Relaxed structures: Pbcn CaNb2O6(110) on P4/nmm CaHBr(001)

1 cell of CaNb2O6(110) on 6 of CaHBr(001), with [001] along [110]; the film is strained by +4.3% and +1.6% in the plane and −2.2% along its normal. The learned potential PET-MAD placed the film on the substrate, for up to three pairs of terminations. DFT then relaxed up to 6 Å on each side of the interface, with the rest of the substrate held and the rest of the film rigid, and the same atoms of each slab alone.

The interface (36 Br, 52 Ca, 36 H, 32 Nb and 96 O atoms), relaxed in r2SCAN+rVV10:
252
Lattice="3.8405 3.8405 0 -11.5215 11.5215 0 0 0 57.6" pbc="T T F"
Br -1.922 3.845 7.12
Br 1.919 3.845 7.12
Br -5.762 7.685 7.12
Br -1.922 7.685 7.12
Br -9.603 11.526 7.12
Br -5.762 11.526 7.12
Ca -0.001 1.923 8.477
Ca -3.842 5.763 8.477
Ca -0.001 5.763 8.477
Ca -7.682 9.604 8.477
Ca -3.842 9.604 8.477
Ca -7.682 13.444 8.477
H -0.001 0.002 9.764
H 1.914 1.922 9.763
H -3.841 3.843 9.764
H -0.001 3.843 9.764
H -1.927 5.762 9.763
H 1.914 5.762 9.763
H -7.681 7.683 9.764
H -3.841 7.683 9.764
H -5.767 9.603 9.763
H -1.927 9.603 9.763
H -7.681 11.524 9.764
H -5.767 13.443 9.763
Ca -1.926 3.843 11.057
Ca 1.914 3.843 11.057
Ca -5.767 7.683 11.057
Ca -1.926 7.683 11.057
Ca -9.607 11.524 11.057
Ca -5.767 11.524 11.057
Br 0 1.92 12.357
Br -3.84 5.761 12.357
Br 0 5.761 12.357
Br -7.681 9.601 12.357
Br -3.841 9.601 12.357
Br -7.681 13.442 12.357
Br -1.92 3.841 15.029
Br 1.92 3.841 15.029
Br -5.761 7.681 15.029
Br -1.92 7.681 15.029
Br -9.601 11.521 15.029
Br -5.761 11.521 15.029
Ca 0 1.92 16.34
Ca -3.84 5.761 16.34
Ca 0 5.761 16.34
Ca -7.681 9.601 16.34
Ca -3.841 9.601 16.34
Ca -7.681 13.442 16.34
H 0 0 17.633
H -1.92 1.92 17.633
H 1.92 1.92 17.633
H -3.841 3.841 17.633
H 0 3.841 17.633
H -5.761 5.761 17.633
H -1.92 5.761 17.633
H -7.681 7.681 17.633
H -3.84 7.681 17.633
H -9.601 9.601 17.633
H -5.761 9.601 17.633
H -7.681 11.521 17.633
Ca -1.92 3.841 18.926
Ca 1.92 3.841 18.926
Ca -5.761 7.681 18.926
Ca -1.92 7.681 18.926
Ca -9.601 11.521 18.926
Ca -5.761 11.521 18.926
Br 0 1.92 20.237
Br -3.84 5.761 20.237
Br 0 5.761 20.237
Br -7.681 9.601 20.237
Br -3.841 9.601 20.237
Br -7.681 13.442 20.237
Br -1.92 3.841 22.909
Br 1.92 3.841 22.909
Br -5.761 7.681 22.909
Br -1.92 7.681 22.909
Br -9.601 11.521 22.909
Br -5.761 11.521 22.909
Ca 0.008 1.948 24.234
Ca -3.896 5.738 24.206
Ca 0 5.725 24.191
Ca -7.645 9.601 24.191
Ca -3.869 9.593 24.233
Ca -7.659 13.497 24.206
H 0.023 0.07 25.496
H 1.962 2.003 25.505
H -0.001 3.856 25.539
H -1.968 5.696 25.468
H 1.905 5.746 25.545
H -3.923 7.639 25.505
H -0.032 7.606 25.46
H -7.667 7.696 25.545
H -9.527 9.633 25.461
H -5.776 9.603 25.539
H -1.99 9.578 25.495
H -7.617 11.569 25.468
Ca -1.995 7.598 26.657
Ca -9.519 11.597 26.658
Ca -1.953 3.798 26.766
Ca -5.719 11.555 26.766
Ca 1.935 3.909 26.967
Ca -5.829 7.666 26.966
Br -3.977 5.542 27.929
Br -7.463 13.578 27.931
Br 0.083 1.973 28.064
Br -3.893 9.518 28.064
Br -0.188 5.755 28.181
Br -7.676 9.789 28.181
O 2.057 3.91 29.531
O -5.829 7.544 29.528
O -2.149 3.635 30.487
O -5.556 11.752 30.487
O -3.389 6.466 30.576
O -8.385 12.992 30.579
Nb 3.327 3.364 30.683
Nb -5.282 6.275 30.68
Ca 0.131 3.59 30.88
Ca -5.51 9.471 30.877
O 0.286 1.228 31.346
O -3.147 9.317 31.346
O -0.993 8.051 31.623
O -9.969 10.594 31.627
Nb -2.971 3.606 32.04
Nb -5.524 12.572 32.04
O 2.214 3.141 32.18
O 0.446 5.565 32.223
O -5.059 7.39 32.176
Nb -2.826 7.429 32.218
O -7.483 9.153 32.221
Nb -9.345 12.426 32.22
O -2.437 5.579 32.786
O -7.498 12.038 32.789
O -1.189 3.375 33.015
O -5.294 10.788 33.012
Ca -0.952 1.035 33.672
Ca -2.954 10.553 33.668
O -3.096 8.179 33.855
O -10.101 12.7 33.855
Nb -0.644 5.013 34.001
Nb -6.926 10.24 34.002
O -0.184 7.025 34.193
O -8.938 9.779 34.194
O 0.81 4.265 34.731
O -6.182 8.784 34.732
O -4.784 5.973 34.848
O -7.885 14.383 34.859
O -1.988 4.935 35.392
O -6.848 11.578 35.397
Nb -4.088 4.516 35.593
Nb -6.42 13.693 35.599
O -0.809 1.987 35.772
O -3.92 10.404 35.762
Ca 1.585 2.236 35.97
Ca -4.146 8.014 35.981
O -1.804 7.728 36.548
O -9.63 11.41 36.539
O 0.353 6.394 36.914
O -8.301 9.238 36.924
Nb -1.671 2.053 37.34
O -3.53 5.609 37.273
Nb -3.972 11.252 37.336
O -7.496 13.13 37.281
Nb -1.609 5.847 37.51
Nb -7.751 11.211 37.507
O 1.918 3.974 37.566
O -5.891 7.654 37.572
O -1.123 4.024 37.927
O -5.939 10.702 37.933
O 0.208 1.857 38.305
O -3.781 9.377 38.3
Ca -1.435 9.091 38.863
Ca -11.004 11.035 38.871
O -1.663 6.699 39.082
O -8.617 11.28 39.075
Nb 0.839 3.411 39.249
Nb -5.34 8.745 39.253
O 1.262 5.527 39.449
O -7.435 8.321 39.454
O 2.303 2.724 40.006
O -4.641 7.293 40.016
O -3.312 4.498 40.074
O -6.411 12.908 40.083
O -0.515 3.462 40.632
O -5.375 10.105 40.637
Nb -2.615 3.042 40.834
Nb -4.947 12.22 40.839
O -2.446 8.931 41.002
O -10.857 12.035 41.012
Ca -2.673 6.54 41.221
Ca -8.464 12.284 41.211
O -0.33 6.255 41.788
O -8.156 9.936 41.78
O 1.827 4.92 42.154
O -6.828 7.765 42.164
O -2.057 4.135 42.513
O -6.023 11.657 42.522
Nb -0.198 0.579 42.58
Nb -2.499 9.778 42.577
Nb -6.278 9.738 42.747
Nb -0.136 4.373 42.75
O -4.418 6.18 42.812
O -8.131 14.023 42.806
O 0.35 2.551 43.168
O -4.465 9.229 43.173
O -2.308 7.904 43.54
O -9.84 11.905 43.546
Ca 0.039 7.618 44.103
Ca -9.531 9.561 44.111
O -0.19 5.225 44.322
O -7.143 9.806 44.315
Nb -3.867 7.272 44.493
Nb -9.209 13.46 44.489
O 2.735 4.054 44.689
O -5.962 6.848 44.694
O -3.152 5.811 45.223
O -7.739 12.757 45.213
O -1.788 3 45.341
O -4.915 11.385 45.34
O 0.986 2.004 45.88
O -3.925 8.609 45.878
Nb -1.064 1.546 46.089
Nb -3.462 10.659 46.09
O -0.98 7.444 46.341
O -9.363 10.581 46.341
Ca -1.152 5.068 46.37
Ca -6.989 10.75 46.366
O 1.171 4.813 47.061
O -6.731 8.429 47.056
O 3.356 3.504 47.338
O -5.42 6.247 47.34
O -0.486 2.592 47.838
O -4.507 10.085 47.835
O -2.819 4.473 47.906
Nb -1.18 8.27 47.945
Nb -10.192 10.784 47.944
O -6.396 12.421 47.9
Nb 1.413 2.985 48.045
Nb -4.903 8.185 48.045
O -3.023 7.7 48.474
O -9.616 12.627 48.474
O -0.854 6.466 48.966
O -8.384 10.452 48.959
Ca 1.451 6.131 49.196
Ca -8.052 8.149 49.194
Nb -7.425 12.129 49.449
Nb -2.527 5.501 49.458
O 1.4 3.851 49.571
O -5.771 8.201 49.57
O -4.39 5.474 49.658
O -7.389 13.994 49.655
O -1.965 4.172 50.498
O -6.097 11.567 50.489

The strained slab of Pbcn CaNb2O6(110) alone (16 Ca, 32 Nb and 96 O atoms), relaxed in r2SCAN+rVV10:
144
Lattice="3.8405 3.8405 0 -11.5215 11.5215 0 0 0 34.56" pbc="T T F"
O 1.985 4.061 6.831
O -5.98 7.616 6.827
O -3.553 6.336 7.679
O -8.254 13.156 7.683
O -2.192 3.609 7.753
O -5.531 11.795 7.753
Nb 3.306 3.506 7.871
Nb -5.423 6.296 7.868
Ca 0.098 3.649 8.141
Ca -5.569 9.505 8.138
O 0.404 1.344 8.391
O -3.264 9.201 8.392
O -1.097 7.956 8.85
O -9.873 10.7 8.854
Nb -3.059 3.627 9.276
Nb -5.546 12.66 9.277
O 2.263 3.215 9.413
O -5.133 7.341 9.409
Nb -2.945 7.378 9.377
Nb -9.294 12.546 9.379
O 0.392 5.563 9.485
O -7.481 9.206 9.484
O -2.528 5.559 9.987
O -7.478 12.13 9.991
O -1.231 3.377 10.263
O -5.296 10.829 10.26
Ca -0.972 1.059 10.939
Ca -2.979 10.572 10.934
O -3.138 8.191 10.991
O -10.113 12.743 10.991
Nb -0.663 4.998 11.229
Nb -6.911 10.257 11.231
O -0.21 7.034 11.444
O -8.947 9.803 11.445
O 0.79 4.268 11.977
O -6.186 8.803 11.977
O -4.815 5.992 12.09
O -7.904 14.413 12.101
O -2.005 4.95 12.626
O -6.865 11.594 12.63
Nb -4.105 4.531 12.827
Nb -6.437 13.709 12.833
O -0.826 2.003 13.005
O -3.936 10.419 12.996
Ca 1.568 2.251 13.204
Ca -4.163 8.029 13.215
O -1.82 7.743 13.782
O -9.646 11.425 13.773
O 0.336 6.409 14.148
O -8.318 9.254 14.158
O -3.547 5.624 14.507
O -7.513 13.146 14.515
Nb -1.688 2.068 14.574
Nb -3.989 11.267 14.57
Nb -1.626 5.862 14.744
Nb -7.768 11.227 14.741
O 1.901 3.99 14.8
O -5.908 7.669 14.806
O -1.14 4.039 15.161
O -5.956 10.718 15.166
O 0.192 1.872 15.539
O -3.798 9.393 15.534
Ca -1.451 9.107 16.097
Ca -11.021 11.05 16.105
O -1.68 6.714 16.316
O -8.633 11.295 16.309
Nb 0.822 3.427 16.482
Nb -5.357 8.761 16.487
O 1.245 5.543 16.683
O -7.452 8.337 16.688
O 2.286 2.74 17.24
O -4.658 7.308 17.25
O -3.329 4.514 17.308
O -6.428 12.923 17.317
O -0.531 3.477 17.866
O -5.391 10.12 17.871
Nb -2.632 3.058 18.067
Nb -4.964 12.236 18.073
O -2.463 8.946 18.236
O -10.874 12.051 18.246
Ca -8.481 12.299 18.444
Ca -2.69 6.556 18.455
O -0.347 6.27 19.022
O -8.173 9.952 19.014
O 1.81 4.936 19.388
O -6.845 7.78 19.398
O -2.074 4.151 19.747
Nb -0.215 0.595 19.814
Nb -2.516 9.794 19.811
O -6.039 11.673 19.755
Nb -0.152 4.389 19.984
O -4.435 6.196 20.046
Nb -6.295 9.754 19.981
O -8.148 14.038 20.04
O 0.334 2.566 20.401
O -4.482 9.244 20.407
O -2.325 7.919 20.774
O -9.857 11.92 20.779
Ca 0.022 7.633 21.337
Ca -9.548 9.577 21.345
O -7.16 9.822 21.549
O -0.206 5.241 21.556
Nb -3.884 7.287 21.727
Nb -9.226 13.475 21.723
O 2.718 4.069 21.923
O -5.979 6.863 21.928
O -7.756 12.772 22.447
O -3.169 5.826 22.457
O -1.805 3.016 22.575
O -4.931 11.4 22.574
O 0.969 2.019 23.114
O -3.942 8.624 23.111
Nb -1.081 1.562 23.323
Nb -3.479 10.675 23.324
Ca -1.169 5.083 23.604
O -0.997 7.46 23.575
O -9.38 10.596 23.575
Ca -7.006 10.766 23.6
O 1.155 4.829 24.294
O -6.748 8.445 24.29
O 3.339 3.519 24.572
O -5.437 6.262 24.573
O -0.503 2.608 25.072
O -2.836 4.488 25.14
O -4.524 10.1 25.069
O -6.413 12.436 25.134
Nb -1.196 8.286 25.178
Nb -10.209 10.8 25.178
Nb 1.396 3.001 25.279
Nb -4.92 8.201 25.279
O -3.04 7.716 25.708
O -9.633 12.643 25.708
O -0.871 6.481 26.2
O -8.401 10.467 26.193
Ca 1.435 6.146 26.43
Ca -8.069 8.165 26.428
Nb -2.544 5.516 26.692
Nb -7.442 12.144 26.683
O 1.383 3.866 26.805
O -5.788 8.217 26.803
O -4.407 5.49 26.892
O -7.406 14.009 26.889
O -1.982 4.188 27.732
O -6.114 11.583 27.723
